Computed properties of Sc2PtRh7In6 (Pm)

This crystal was built from ScRh4Ga3 (R-3m; itself a constructed crystal) by replacing Ga by In, then replacing 12.5% of the Rh by Pt in an ordered pattern.

How was it computed?
The geometry is from r2SCAN (500 eV cutoff) under symmetry constraints. Values from the hybrid HSE06 follow a separate relaxation.

Computing times, on virtual CPUs of a shared AMD EPYC server
Method | k-points | One run
r2SCAN | 11×7×7 | 6.9 min on 8 CPUs
HSEsol | 10×7×7 | 9.5 min on 16 CPUs
HSE06 | 10×7×7 | 4.3 min on 16 CPUs
One run is the wall time to compute the 16-atom cell from scratch, at fixed geometry with those k-points, plus any analysis of its bands, orbitals and charges, which differs between methods.

HSE06 tends to make a metal's bands too wide and its moments too large, so a GGA is often nearer to measurement. The density of states is a broadened average over interpolated bands, and can be 20% or more from the value at the Fermi level itself. The k-mesh alone changes the proportions of a cell here by 19.9%, so axial ratios and single lattice constants are uncertain by about that much.

Where are the atoms?
The crystal is monoclinic (Pm). Its primitive cell in POSCAR format:
Sc2PtRh7In6
1.0
3.8261 0 2.209
-1.5043 -7.5096 2.6056
4.0587 0.3222 -7.0299
Sc In Pt Rh
2 6 1 7
Direct
0 0.0035 0.0002
0.5 0.0013 0.499
0.5 0.4962 0.0039
0 0.5003 0.4974
0 0.2426 0.7499
0.5 0.2427 0.2514
0 0.7554 0.2525
0.5 0.7592 0.7457
0 0.6262 0.8735
0.5 0.6244 0.3727
0 0.3706 0.1285
0.5 0.3792 0.6306
0.5 0.8674 0.1175
0 0.874 0.6197
0.5 0.1283 0.8788
0 0.1286 0.3785

What does the calculation predict?
Property | Method and value
Formation energy (eV/atom) | r2SCAN gives −0.728, HSE06 gives −0.874
Volume per atom (Å³) | r2SCAN gives 16.56, HSE06 gives 16.48
Density of states within 0.4 eV of E_F (states/eV per atom) | r2SCAN gives 0.33, HSE06 gives 0.25

It has no band gap in r2SCAN. It has none in HSEsol or HSE06 either.

What is known of its stability?
At 0 K, the machine-learned potential PET-OMat-S finds no imaginary vibration in a supercell of 32 atoms. Its r2SCAN energy of mixing from ScRh4In3 and ScPt4In3 in the R-3m structure is +6 meV/atom.